Relaxed point defects in Cd2ZnTe2Se (Cmc21)

Each is one defect in a periodic cell, named by the atoms that it adds and removes. Nearby atoms may have rearranged, and its site needn't be the most stable one. Unless it was free, the lattice is the bulk crystal's, which may come from another functional.

Ti in place of one Cd atom (Cd15Se8Te16TiZn8, atomic moments summing to 1.6 μB), relaxed in r2SCAN:
48
Lattice="0 -7.6351 7.1929 0 -7.6351 -7.1929 13.3717 0 0" pbc="T T T"
Zn 6.687 -8.735 -3.756
Zn 13.364 -4.917 -3.76
Cd 2.109 -8.999 -3.618
Cd 11.275 -8.982 -3.595
Cd 4.612 -5.161 -3.621
Cd 8.784 -5.17 -3.596
Te 2.1 -6.263 -2.864
Te 4.602 -10.084 -2.831
Te 8.774 -10.081 -2.831
Te 11.282 -6.261 -2.823
Se 0.004 -10.343 -2.653
Se 6.689 -6.535 -2.647
Zn 6.697 -14.174 -0.168
Zn 0.008 -10.329 -0.169
Zn 6.682 -6.542 -0.162
Zn 0 -2.729 -0.159
Cd 11.275 -13.932 -0.012
Cd 4.587 -10.104 0.003
Cd 8.784 -10.11 0
Cd 2.107 -6.283 -0.038
Cd 11.293 -6.284 0.01
Cd 4.591 -2.477 0.002
Cd 8.773 -2.475 -0.007
Ti 2.069 -13.895 0.094
Te 4.593 -12.838 0.747
Te 2.085 -1.36 0.747
Te 8.78 -12.833 0.766
Te 2.092 -8.992 0.779
Te 11.285 -9.013 0.767
Te 4.591 -5.198 0.78
Te 8.777 -5.2 0.754
Te 11.278 -1.387 0.765
Se 0.008 -12.55 0.941
Se 6.685 -8.745 0.945
Se 6.684 -1.102 0.949
Se 0.025 -4.927 0.958
Zn 6.686 -8.733 3.435
Zn 0.009 -4.919 3.447
Cd 2.098 -8.953 3.617
Cd 11.284 -8.992 3.601
Cd 4.56 -5.183 3.615
Cd 8.774 -5.166 3.583
Te 11.277 -6.262 4.35
Te 4.601 -10.082 4.361
Te 8.774 -10.08 4.354
Se 0.009 -10.355 4.544
Se 6.685 -6.533 4.54
Te 2.077 -6.252 4.46

Ti in place of one Cd atom (Cd15Se8Te16TiZn8, charge -2), relaxed in r2SCAN:
48
Lattice="0 -7.6351 7.1929 0 -7.6351 -7.1929 13.3717 0 0" pbc="T T T"
Cd 2.088 -8.956 -3.756
Zn 6.644 -8.727 -3.73
Cd 4.558 -5.131 -3.658
Cd 8.731 -5.136 -3.743
Cd 11.231 -8.903 -3.55
Zn 13.361 -4.899 -3.5
Se 0.022 -10.326 -2.807
Te 4.542 -10.048 -2.781
Te 8.734 -10.029 -2.762
Te 2.115 -6.277 -2.773
Se 6.643 -6.495 -2.657
Te 11.191 -6.211 -2.72
Zn 1.222 -11.13 -0.757
Cd 12.545 -14.582 -0.519
Zn 6.629 -6.499 -0.156
Zn 6.671 -14.055 -0.067
Zn 13.346 -2.726 -0.064
Cd 2.146 -6.358 0.044
Cd 8.696 -2.462 -0.012
Cd 4.513 -2.396 0.038
Cd 4.557 -10.077 0.101
Cd 8.824 -10.137 0.134
Cd 11.19 -6.411 0.125
Ti 1.636 -13.528 0.172
Te 2.048 -1.134 0.633
Te 4.404 -12.883 0.708
Te 8.875 -12.901 0.672
Te 11.375 -9.116 0.669
Te 2.048 -9.03 0.808
Te 8.708 -5.171 0.799
Te 4.559 -5.128 0.82
Te 11.198 -1.453 0.821
Se 0.021 -4.986 0.888
Se 6.677 -8.706 0.967
Se 6.632 -1.058 0.972
Se 13.198 -12.395 1.273
Zn 13.36 -4.918 3.343
Cd 11.211 -8.923 3.434
Zn 6.64 -8.692 3.461
Cd 2.032 -8.917 3.647
Cd 8.67 -5.103 3.641
Cd 4.459 -5.169 3.667
Te 11.202 -6.206 4.269
Te 4.556 -10.065 4.377
Te 8.734 -10.056 4.353
Te 2.011 -6.242 4.546
Se 13.29 -10.269 4.639
Se 6.606 -6.502 4.59

Ti in place of one Cd atom (Cd15Se8Te16TiZn8, charge -4, atomic moments summing to 1.4 μB), relaxed in r2SCAN:
48
Lattice="0 -7.6351 7.1929 0 -7.6351 -7.1929 13.3717 0 0" pbc="T T T"
Cd 2.059 -8.957 -3.704
Zn 6.629 -8.735 -3.732
Cd 8.745 -5.15 -3.717
Cd 4.569 -5.133 -3.64
Zn 13.367 -4.863 -3.563
Cd 11.21 -8.908 -3.536
Se 13.35 -10.328 -2.797
Te 4.545 -10.043 -2.788
Te 2.104 -6.261 -2.765
Te 8.702 -10.018 -2.734
Se 6.66 -6.514 -2.656
Te 11.201 -6.199 -2.715
Zn 1.308 -11.225 -0.811
Zn 6.65 -6.536 -0.175
Zn 13.322 -2.687 -0.06
Zn 6.656 -14.024 -0.03
Cd 8.712 -2.464 -0.019
Ti 1.696 -13.602 0.146
Cd 4.553 -10.095 0.097
Cd 2.155 -6.378 0.052
Cd 11.183 -6.404 0.126
Cd 4.508 -2.405 0.058
Cd 8.81 -10.129 0.153
Te 4.41 -12.863 0.73
Te 8.885 -12.895 0.68
Te 11.362 -9.111 0.687
Te 2.058 -1.179 0.677
Te 2.033 -9.047 0.797
Te 8.689 -5.171 0.777
Te 4.593 -5.148 0.793
Te 11.163 -1.415 0.825
Se 0.019 -4.973 0.871
Se 6.668 -8.708 1.001
Se 6.642 -1.06 0.963
Se 13.21 -12.422 1.251
Zn 13.343 -4.909 3.335
Cd 11.238 -8.9 3.472
Zn 6.631 -8.689 3.503
Cd 2.027 -8.865 3.63
Cd 8.637 -5.088 3.639
Cd 4.452 -5.175 3.663
Te 11.158 -6.165 4.222
Te 8.742 -10.051 4.346
Te 4.543 -10.051 4.392
Te 2.003 -6.207 4.527
Se 13.297 -10.246 4.649
Se 6.596 -6.502 4.62
Cd 12.629 -6.984 6.558

Ti in place of one Cd atom (Cd15Se8Te16TiZn8, charge -3, atomic moments summing to 0.8 μB), relaxed in r2SCAN:
48
Lattice="0 -7.6351 7.1929 0 -7.6351 -7.1929 13.3717 0 0" pbc="T T T"
Cd 2.074 -8.96 -3.743
Zn 6.625 -8.739 -3.736
Cd 4.56 -5.139 -3.659
Cd 8.747 -5.148 -3.738
Cd 11.225 -8.911 -3.568
Zn 13.367 -4.887 -3.544
Se 13.369 -10.316 -2.799
Te 4.535 -10.052 -2.776
Te 8.72 -10.03 -2.76
Te 2.112 -6.276 -2.754
Se 6.653 -6.506 -2.662
Te 11.196 -6.216 -2.711
Zn 1.297 -11.199 -0.796
Cd 12.58 -14.576 -0.549
Zn 6.627 -6.518 -0.168
Zn 13.336 -2.703 -0.055
Zn 6.659 -14.028 -0.044
Cd 8.691 -2.466 -0.014
Cd 4.504 -2.392 0.049
Cd 4.55 -10.088 0.112
Cd 8.825 -10.131 0.139
Cd 2.155 -6.37 0.064
Cd 11.193 -6.401 0.131
Ti 1.657 -13.573 0.184
Te 4.415 -12.859 0.731
Te 8.882 -12.898 0.673
Te 11.369 -9.102 0.677
Te 2.05 -1.165 0.653
Te 2.039 -9.031 0.808
Te 8.697 -5.177 0.777
Te 4.578 -5.126 0.802
Te 11.165 -1.446 0.812
Se 0.023 -4.977 0.886
Se 6.679 -8.707 0.979
Se 6.633 -1.054 0.966
Se 13.195 -12.355 1.27
Zn 13.355 -4.907 3.346
Cd 11.236 -8.925 3.451
Zn 6.639 -8.689 3.475
Cd 2.034 -8.877 3.634
Cd 8.663 -5.104 3.622
Cd 4.436 -5.188 3.656
Te 11.177 -6.195 4.241
Te 8.74 -10.059 4.347
Te 4.559 -10.068 4.382
Se 13.301 -10.265 4.65
Se 6.606 -6.496 4.603
Te 1.995 -6.223 4.558

Ti in place of one Cd atom (Cd15Se8Te16TiZn8, charge -1, atomic moments summing to 2.1 μB), loosely relaxed in r2SCAN:
48
Lattice="0 -7.6351 7.1929 0 -7.6351 -7.1929 13.3717 0 0" pbc="T T T"
Zn 6.685 -8.732 -3.764
Cd 2.102 -8.993 -3.664
Cd 4.611 -5.148 -3.661
Zn -0.001 -4.901 -3.714
Cd 11.287 -8.987 -3.592
Cd 8.781 -5.166 -3.606
Te 4.602 -10.081 -2.839
Te 8.777 -10.077 -2.828
Te 2.102 -6.259 -2.85
Te 11.279 -6.258 -2.811
Se 0.009 -10.353 -2.658
Se 6.686 -6.533 -2.653
Zn 6.669 -14.174 -0.164
Zn -0.001 -10.326 -0.172
Zn 6.672 -6.55 -0.167
Zn 0.061 -2.702 -0.138
Cd 11.273 -13.949 0.001
Cd 4.591 -10.168 0.005
Cd 8.784 -10.11 0.011
Cd 2.1 -6.306 -0.025
Cd 11.287 -6.27 0.023
Cd 4.555 -2.47 0.024
Cd 8.765 -2.481 0.005
Ti 1.933 -13.808 0.09
Te 4.527 -12.901 0.711
Te 2.102 -1.265 0.708
Te 8.776 -12.838 0.75
Te 2.096 -9.014 0.768
Te 11.281 -8.996 0.772
Te 4.587 -5.211 0.752
Te 8.766 -5.208 0.763
Te 11.282 -1.41 0.767
Se 6.675 -8.755 0.937
Se 6.681 -1.109 0.943
Se 13.284 -12.496 1.003
Se 0.029 -4.918 0.951
Zn 6.681 -8.73 3.431
Zn 0.051 -4.934 3.445
Cd 11.289 -8.984 3.61
Cd 2.109 -8.93 3.608
Cd 4.557 -5.185 3.587
Cd 8.785 -5.171 3.598
Te 4.603 -10.072 4.366
Te 8.777 -10.075 4.361
Te 11.295 -6.253 4.353
Se 6.685 -6.529 4.536
Te 2.099 -6.254 4.469
Se 0.02 -10.334 4.562

Ti in place of one Cd atom (Cd15Se8Te16TiZn8, charge +1, atomic moments summing to 0.9 μB), relaxed in r2SCAN:
48
Lattice="0 -7.6351 7.1929 0 -7.6351 -7.1929 13.3717 0 0" pbc="T T T"
Zn 6.685 -8.735 -3.75
Zn -0.001 -4.916 -3.737
Cd 2.106 -8.981 -3.618
Cd 11.259 -8.973 -3.587
Cd 4.573 -5.169 -3.583
Cd 8.77 -5.155 -3.588
Te 4.585 -10.076 -2.83
Te 8.764 -10.081 -2.837
Te 2.083 -6.267 -2.834
Te 11.279 -6.248 -2.833
Se 0.01 -10.329 -2.659
Se 6.668 -6.529 -2.659
Zn 6.723 -14.206 -0.185
Zn 0.024 -10.324 -0.183
Zn 6.673 -6.536 -0.17
Zn 13.353 -2.721 -0.168
Cd 11.227 -13.968 -0.041
Cd 4.564 -10.065 -0.005
Cd 8.775 -10.1 -0.012
Cd 2.094 -6.283 -0.007
Cd 11.309 -6.29 0.007
Cd 4.607 -2.478 -0.002
Cd 8.767 -2.492 -0.011
Ti 2.089 -13.857 0.076
Te 4.554 -12.859 0.712
Te 8.78 -5.217 0.743
Te 2.065 -1.26 0.717
Te 8.763 -12.821 0.768
Te 2.08 -8.99 0.81
Te 11.295 -9.037 0.758
Te 4.571 -5.19 0.796
Te 11.269 -1.397 0.775
Se 0.054 -12.616 0.916
Se 6.669 -8.743 0.939
Se 0.034 -4.905 0.979
Se 6.679 -1.108 0.954
Zn 6.686 -8.726 3.423
Zn 13.368 -4.893 3.463
Cd 2.104 -8.984 3.642
Cd 11.272 -8.988 3.588
Cd 4.597 -5.161 3.622
Cd 8.77 -5.157 3.566
Te 11.278 -6.257 4.333
Te 4.604 -10.084 4.359
Te 8.767 -10.066 4.352
Se -0.001 -10.349 4.543
Se 6.685 -6.531 4.54
Te 2.09 -6.257 4.526

Ti in place of one Cd atom (Cd15Se8Te16TiZn8, charge +2), loosely relaxed in HSE06:
48
Lattice="0 -7.6351 7.1929 0 -7.6351 -7.1929 13.3717 0 0" pbc="T T T"
Zn 6.694 -8.761 -3.768
Zn 0.015 -4.975 -3.739
Cd 2.121 -8.974 -3.568
Cd 11.248 -8.984 -3.57
Cd 8.779 -5.163 -3.574
Cd 4.573 -5.179 -3.541
Te 4.577 -10.097 -2.826
Te 8.771 -10.096 -2.828
Te 2.102 -6.28 -2.814
Te 11.282 -6.265 -2.837
Se 0.021 -10.337 -2.683
Se 6.671 -6.536 -2.675
Zn 6.733 -14.173 -0.199
Zn 0.031 -10.281 -0.212
Zn 6.678 -6.5 -0.182
Zn 13.316 -2.686 -0.194
Cd 11.203 -13.976 -0.045
Ti 2.105 -13.9 0.033
Cd 8.785 -10.083 -0.01
Cd 4.543 -10.027 -0.01
Cd 2.104 -6.265 0.008
Cd 11.312 -6.285 0.004
Cd 4.66 -2.479 -0.01
Cd 8.781 -2.491 -0.002
Te 4.433 -12.892 0.715
Te 2.106 -1.174 0.7
Te 8.764 -12.796 0.783
Se 0.169 -12.66 0.844
Te 2.083 -8.967 0.829
Te 11.3 -9.03 0.761
Te 4.563 -5.168 0.816
Te 8.798 -5.209 0.752
Te 11.269 -1.375 0.795
Se 6.662 -8.743 0.92
Se 6.691 -1.087 0.94
Se 0.045 -4.881 0.968
Zn 6.699 -8.776 3.402
Zn 13.309 -4.912 3.444
Cd 2.112 -9.055 3.643
Cd 11.259 -9.009 3.582
Cd 4.649 -5.164 3.631
Cd 8.776 -5.16 3.57
Te 11.268 -6.287 4.348
Te 4.598 -10.098 4.366
Te 8.781 -10.087 4.368
Se 13.369 -10.366 4.526
Se 6.697 -6.557 4.532
Te 2.1 -6.274 4.61

Ti in place of one Cd atom (Cd15Se8Te16TiZn8, charge +1, atomic moments summing to 0.9 μB), relaxed in HSE06:
48
Lattice="0 -7.6351 7.1929 0 -7.6351 -7.1929 13.3717 0 0" pbc="T T T"
Zn 6.69 -8.768 -3.776
Zn 13.367 -4.962 -3.76
Cd 2.106 -8.989 -3.604
Cd 11.257 -8.983 -3.582
Cd 4.574 -5.177 -3.575
Cd 8.779 -5.17 -3.581
Te 4.575 -10.086 -2.826
Te 8.78 -10.094 -2.831
Te 2.094 -6.278 -2.835
Te 11.27 -6.27 -2.818
Se 0.007 -10.344 -2.674
Se 6.672 -6.539 -2.677
Zn 6.705 -14.148 -0.192
Zn 0.012 -10.288 -0.198
Zn 6.678 -6.494 -0.186
Zn 13.349 -2.673 -0.184
Cd 11.229 -13.96 -0.028
Cd 4.559 -10.054 0.002
Cd 8.781 -10.086 -0.006
Cd 2.101 -6.27 -0.002
Cd 11.303 -6.278 0.015
Cd 4.61 -2.462 0
Cd 8.772 -2.477 -0.004
Ti 2.077 -13.876 0.074
Te 4.506 -12.848 0.737
Te 2.097 -1.246 0.721
Te 8.778 -12.808 0.775
Te 2.085 -8.975 0.816
Te 11.284 -9.012 0.77
Te 4.569 -5.167 0.803
Te 8.793 -5.195 0.753
Te 11.256 -1.377 0.784
Se 0.066 -12.604 0.892
Se 6.67 -8.728 0.927
Se 6.682 -1.085 0.93
Se 0.032 -4.888 0.954
Zn 6.692 -8.779 3.413
Zn 13.357 -4.932 3.442
Cd 2.105 -9 3.649
Cd 11.269 -9.002 3.598
Cd 4.598 -5.173 3.634
Cd 8.78 -5.17 3.579
Te 4.587 -10.098 4.373
Te 8.787 -10.092 4.364
Te 11.271 -6.28 4.357
Se 0 -10.368 4.528
Se 6.691 -6.553 4.525
Te 2.09 -6.268 4.534

Ti in place of one Cd atom (Cd15Se8Te16TiZn8, atomic moments summing to 1.7 μB), relaxed in HSE06:
48
Lattice="0 -7.6351 7.1929 0 -7.6351 -7.1929 13.3717 0 0" pbc="T T T"
Zn 6.687 -8.777 -3.777
Zn 13.367 -4.947 -3.778
Cd 2.109 -9.014 -3.61
Cd 11.274 -8.995 -3.588
Cd 4.605 -5.168 -3.604
Cd 8.791 -5.18 -3.588
Te 2.105 -6.282 -2.857
Te 4.59 -10.098 -2.816
Te 8.788 -10.097 -2.828
Te 11.28 -6.277 -2.814
Se 0.002 -10.362 -2.667
Se 6.689 -6.55 -2.667
Zn 6.693 -14.134 -0.185
Zn -0.001 -10.306 -0.183
Zn 6.685 -6.498 -0.18
Zn 0.003 -2.685 -0.171
Cd 11.272 -13.922 0
Cd 4.583 -10.092 0.013
Cd 8.789 -10.095 0.005
Cd 2.109 -6.275 -0.021
Cd 11.283 -6.275 0.018
Cd 4.585 -2.463 0.011
Cd 8.783 -2.457 0.002
Ti 2.072 -13.889 0.084
Te 4.583 -12.822 0.763
Te 8.793 -12.819 0.77
Te 2.097 -8.985 0.781
Te 11.276 -8.993 0.779
Te 4.586 -5.181 0.787
Te 8.787 -5.176 0.766
Te 11.272 -1.365 0.778
Te 2.097 -1.341 0.755
Se 0.001 -12.546 0.926
Se 6.687 -8.726 0.93
Se 0.015 -4.915 0.931
Se 6.685 -1.09 0.929
Zn 6.685 -8.776 3.418
Zn 0.01 -4.959 3.42
Cd 2.101 -8.97 3.619
Cd 11.282 -9 3.61
Cd 4.558 -5.191 3.623
Cd 8.782 -5.179 3.596
Te 4.584 -10.091 4.376
Te 8.789 -10.095 4.365
Te 11.275 -6.275 4.367
Se 0.009 -10.363 4.535
Se 6.683 -6.547 4.521
Te 2.083 -6.273 4.458

Ti in place of one Cd atom (Cd15Se8Te16TiZn8, charge -2), loosely relaxed in HSE06:
48
Lattice="0 -7.6351 7.1929 0 -7.6351 -7.1929 13.3717 0 0" pbc="T T T"
Cd 2.095 -8.962 -3.761
Zn 6.654 -8.757 -3.759
Cd 4.55 -5.138 -3.666
Cd 8.734 -5.141 -3.744
Cd 11.226 -8.912 -3.544
Zn 13.364 -4.911 -3.484
Se 0.028 -10.337 -2.822
Te 4.539 -10.061 -2.776
Te 8.738 -10.048 -2.754
Te 2.123 -6.294 -2.764
Se 6.643 -6.499 -2.681
Te 11.179 -6.221 -2.707
Zn 1.207 -11.12 -0.755
Cd 12.512 -14.544 -0.493
Zn 6.651 -6.48 -0.179
Zn 6.666 -14.012 -0.087
Zn 13.356 -2.717 -0.082
Cd 4.501 -2.376 0.034
Cd 8.71 -2.437 -0.014
Cd 4.556 -10.079 0.104
Cd 8.83 -10.13 0.14
Cd 11.175 -6.403 0.139
Cd 2.147 -6.344 0.055
Ti 1.617 -13.522 0.191
Te 2.043 -1.112 0.62
Te 4.379 -12.865 0.694
Te 8.884 -12.885 0.667
Te 11.378 -9.11 0.686
Te 2.054 -9.027 0.813
Te 4.569 -5.112 0.812
Te 8.714 -5.141 0.808
Te 11.21 -1.436 0.818
Se 0.009 -4.991 0.893
Se 6.633 -1.046 0.945
Se 6.677 -8.707 0.958
Se 13.191 -12.383 1.286
Cd 11.2 -8.934 3.441
Zn 13.369 -4.968 3.359
Zn 6.657 -8.728 3.451
Cd 2.039 -8.928 3.649
Cd 8.672 -5.115 3.65
Cd 4.455 -5.177 3.671
Te 11.202 -6.236 4.275
Te 4.549 -10.075 4.379
Te 8.749 -10.079 4.358
Se 13.291 -10.251 4.627
Se 6.604 -6.509 4.574
Te 2.019 -6.261 4.577

Ti in place of one Cd atom (Cd15Se8Te16TiZn8, charge -4, atomic moments summing to 1.4 μB), loosely relaxed in HSE06:
48
Lattice="0 -7.6351 7.1929 0 -7.6351 -7.1929 13.3717 0 0" pbc="T T T"
Zn 6.64 -8.768 -3.763
Cd 2.059 -8.975 -3.696
Cd 8.753 -5.158 -3.711
Cd 4.554 -5.146 -3.635
Zn 13.37 -4.861 -3.562
Cd 11.198 -8.92 -3.531
Se 13.341 -10.332 -2.806
Te 4.54 -10.056 -2.78
Te 2.105 -6.282 -2.764
Te 8.706 -10.041 -2.731
Se 6.654 -6.52 -2.682
Te 11.204 -6.213 -2.71
Zn 1.302 -11.195 -0.802
Zn 6.662 -6.498 -0.195
Zn 13.336 -2.673 -0.087
Zn 6.669 -13.978 -0.044
Cd 4.504 -2.398 0.048
Cd 8.721 -2.447 -0.024
Cd 4.538 -10.091 0.095
Cd 2.152 -6.358 0.06
Cd 11.172 -6.399 0.136
Ti 1.682 -13.595 0.167
Cd 8.815 -10.124 0.156
Te 4.403 -12.851 0.729
Te 8.906 -12.882 0.687
Te 11.364 -9.105 0.706
Te 2.066 -1.164 0.677
Te 2.041 -9.028 0.819
Te 4.589 -5.135 0.803
Te 8.696 -5.15 0.793
Te 11.17 -1.408 0.828
Se 0.008 -4.974 0.872
Se 6.64 -1.049 0.934
Se 6.661 -8.703 0.979
Se 13.194 -12.418 1.251
Zn 13.355 -4.945 3.347
Cd 11.224 -8.906 3.477
Zn 6.644 -8.705 3.485
Cd 2.035 -8.885 3.644
Cd 8.636 -5.099 3.646
Cd 4.448 -5.18 3.675
Te 11.16 -6.188 4.217
Te 8.75 -10.068 4.34
Te 4.544 -10.069 4.391
Se 13.293 -10.23 4.631
Se 6.593 -6.5 4.608
Te 2.009 -6.232 4.557
Cd 12.618 -6.982 6.561

Ti in place of one Cd atom (Cd15Se8Te16TiZn8, charge -3, atomic moments summing to 0.9 μB), loosely relaxed in HSE06:
48
Lattice="0 -7.6351 7.1929 0 -7.6351 -7.1929 13.3717 0 0" pbc="T T T"
Zn 6.639 -8.773 -3.766
Cd 2.074 -8.975 -3.734
Cd 8.754 -5.154 -3.734
Cd 4.55 -5.146 -3.653
Cd 11.211 -8.923 -3.567
Zn 13.37 -4.882 -3.54
Se 13.359 -10.325 -2.815
Te 4.533 -10.067 -2.772
Te 2.115 -6.292 -2.756
Te 8.722 -10.056 -2.749
Se 6.65 -6.514 -2.685
Te 11.196 -6.228 -2.702
Zn 1.291 -11.167 -0.79
Cd 12.567 -14.565 -0.547
Zn 6.651 -6.493 -0.188
Zn 6.669 -13.982 -0.061
Zn 13.342 -2.692 -0.08
Cd 4.5 -2.382 0.045
Cd 8.698 -2.446 -0.016
Cd 4.534 -10.082 0.112
Cd 8.83 -10.124 0.144
Cd 11.178 -6.398 0.148
Cd 2.155 -6.349 0.075
Ti 1.646 -13.568 0.185
Te 8.902 -12.879 0.673
Te 4.403 -12.849 0.724
Te 11.377 -9.108 0.692
Te 2.055 -1.147 0.651
Te 2.042 -9.014 0.835
Te 4.588 -5.116 0.805
Te 8.701 -5.149 0.788
Te 11.17 -1.433 0.809
Se 0.009 -4.979 0.891
Se 6.63 -1.038 0.94
Se 6.672 -8.709 0.964
Se 13.192 -12.352 1.275
Zn 13.355 -4.955 3.363
Cd 11.219 -8.929 3.455
Zn 6.655 -8.719 3.463
Cd 2.043 -8.895 3.645
Cd 8.66 -5.116 3.625
Cd 4.439 -5.192 3.662
Te 11.167 -6.22 4.246
Te 4.553 -10.074 4.389
Te 8.751 -10.08 4.35
Se 13.296 -10.239 4.635
Se 6.602 -6.502 4.587
Te 2.008 -6.245 4.581

Ti in place of one Cd atom (Cd15Se8Te16TiZn8, charge -1, atomic moments summing to 2.2 μB), loosely relaxed in HSE06:
48
Lattice="0 -7.6351 7.1929 0 -7.6351 -7.1929 13.3717 0 0" pbc="T T T"
Zn 6.692 -8.781 -3.778
Zn 13.365 -4.935 -3.733
Cd 2.108 -9.001 -3.639
Cd 11.285 -8.997 -3.585
Cd 4.606 -5.163 -3.638
Cd 8.791 -5.178 -3.596
Te 4.59 -10.098 -2.823
Te 8.799 -10.094 -2.817
Te 2.108 -6.272 -2.849
Te 11.272 -6.279 -2.794
Se 0.012 -10.363 -2.671
Se 6.69 -6.55 -2.678
Zn 6.674 -14.133 -0.182
Zn 13.368 -10.296 -0.188
Zn 6.678 -6.511 -0.189
Zn 0.028 -2.67 -0.168
Cd 11.267 -13.942 0.013
Cd 4.589 -10.142 0.009
Cd 8.795 -10.094 0.015
Cd 2.109 -6.302 -0.015
Cd 11.278 -6.258 0.03
Cd 4.562 -2.452 0.026
Cd 8.775 -2.467 0.01
Ti 1.944 -13.802 0.084
Te 4.523 -12.868 0.73
Te 2.083 -1.26 0.722
Te 8.783 -12.821 0.759
Te 2.106 -9.013 0.774
Te 11.276 -8.972 0.779
Te 4.585 -5.186 0.77
Te 8.774 -5.189 0.772
Te 11.268 -1.382 0.779
Se 6.679 -8.742 0.921
Se 0.026 -4.909 0.92
Se 6.689 -1.091 0.928
Se 13.287 -12.493 0.985
Zn 6.684 -8.776 3.415
Zn 0.024 -4.96 3.412
Cd 2.117 -8.95 3.613
Cd 11.285 -8.997 3.616
Cd 4.557 -5.193 3.609
Cd 8.796 -5.179 3.608
Te 4.59 -10.098 4.374
Te 8.794 -10.093 4.369
Te 11.29 -6.276 4.378
Se 0.021 -10.344 4.54
Se 6.692 -6.545 4.517
Te 2.078 -6.257 4.473
